Relaxed surfaces of Y6N5F (C2/m)

Miller indices refer to the conventional cell with roughly a = 6.0 Å, b = 10.5 Å, c = 6.0 Å, beta = 109.7°. A slab's termination, or an adsorbate's site, needn't be the most stable one. Unless it was free, the lattice is the bulk crystal's, which may come from another functional.

A (131) slab with O added as an adsorbate (4 F, 20 N, 1 O and 24 Y atoms), relaxed in RPBE with the first 24 atoms held:
49
Lattice="7.8269 0 0 3.1305 9.4166 0 0 0 22.9705" pbc="T T F"
Y 5.539 0.81 6.431
F 4.713 6.276 6.446
N 7.789 0.009 6.593
N 3.197 1.547 6.615
Y 8.57 2.332 6.634
N 6.249 3.112 6.577
Y 3.887 3.755 6.629
N 9.375 4.729 6.591
Y 7.182 5.419 6.585
Y 10.05 7.164 6.629
N 7.852 7.887 6.592
Y 5.58 8.791 6.636
F 5.49 0.787 8.91
N 3.922 3.91 8.936
Y 1.603 4.717 8.898
N 7.051 5.494 8.933
N 10.171 7.079 8.945
N 8.607 2.356 8.98
Y 6.32 3.267 9.006
Y 7.776 7.715 9.027
N 5.502 8.642 8.954
Y 3.251 9.366 8.998
Y 3.018 1.627 9.056
Y 4.677 6.271 9.093
Y 5.522 8.64 11.376
N 0.021 0.017 11.517
N 3.128 1.543 11.522
Y 8.557 2.216 11.486
N 6.217 3.131 11.488
Y 3.989 3.835 11.45
F 9.392 4.745 11.543
Y 6.931 5.538 11.477
N 4.68 6.245 11.508
Y 2.42 7.235 11.472
N 7.864 7.848 11.532
Y 5.445 0.787 11.68
N 8.514 2.606 13.727
F 5.634 8.267 13.672
Y 4.601 6.133 13.843
N 5.477 0.806 13.945
Y 6.277 3.184 13.858
N 3.817 3.979 13.895
N 7.078 5.521 13.856
N 2.356 7.04 13.87
Y 7.979 7.773 13.877
Y 9.331 4.701 14.027
Y 3.047 1.669 14.124
Y 7.854 0.162 14.173
O 1.694 0.595 15.381

A (131) slab (4 F, 20 N and 24 Y atoms), relaxed in RPBE with the first 24 atoms held:
48
Lattice="7.8269 0 0 3.1305 9.4166 0 0 0 22.9705" pbc="T T F"
Y 5.539 0.81 6.431
F 4.713 6.276 6.446
N 7.789 0.009 6.593
N 3.197 1.547 6.615
Y 8.57 2.332 6.634
N 6.249 3.112 6.577
Y 3.887 3.755 6.629
N 9.375 4.729 6.591
Y 7.182 5.419 6.585
Y 10.05 7.164 6.629
N 7.852 7.887 6.592
Y 5.58 8.791 6.636
F 5.49 0.787 8.91
N 3.922 3.91 8.936
Y 1.603 4.717 8.898
N 7.051 5.494 8.933
N 10.171 7.079 8.945
N 8.607 2.356 8.98
Y 6.32 3.267 9.006
Y 7.776 7.715 9.027
N 5.502 8.642 8.954
Y 3.251 9.366 8.998
Y 3.018 1.627 9.056
Y 4.677 6.271 9.093
Y 4.028 3.867 11.417
Y 2.401 7.196 11.444
Y 5.504 8.641 11.385
N 7.825 0 11.534
N 3.128 1.582 11.532
Y 8.555 2.227 11.469
N 6.271 3.138 11.492
Y 6.93 5.543 11.477
N 4.677 6.271 11.518
N 7.833 7.832 11.524
Y 5.444 0.779 11.575
F 9.385 4.708 11.555
Y 3.16 1.741 13.845
Y 6.304 3.16 13.839
Y 4.596 6.122 13.836
Y 7.954 7.75 13.842
Y 7.691 0.073 13.888
N 5.5 0.766 13.885
N 0.799 2.38 13.898
N 3.846 3.947 13.855
N 7.091 5.485 13.878
N 10.154 7.028 13.883
Y 9.336 4.687 14.046
F 5.466 8.621 14.034
